Relaxed surfaces of N3Zr4Pb2 (P-3m1)

Miller indices refer to the conventional cell with roughly a = 3.3 Å, c = 15.6 Å. A slab's termination, or an adsorbate's site, needn't be the most stable one. Unless it was free, the lattice is the bulk crystal's, which may come from another functional.

A (0001) slab (3 N, 2 Pb and 4 Zr atoms), relaxed in r2SCAN:
9
Lattice="3.2952 0 0 -1.6476 2.8537 0 0 0 28.0604" pbc="T T F"
Pb 1.648 0.951 7.504
Zr 0 0 10.187
N 0 1.902 11.418
Zr 1.648 0.951 12.688
N 0 0 14.03
Zr 0 1.902 15.373
N 1.648 0.951 16.643
Zr 0 0 17.873
Pb 0 1.902 20.556
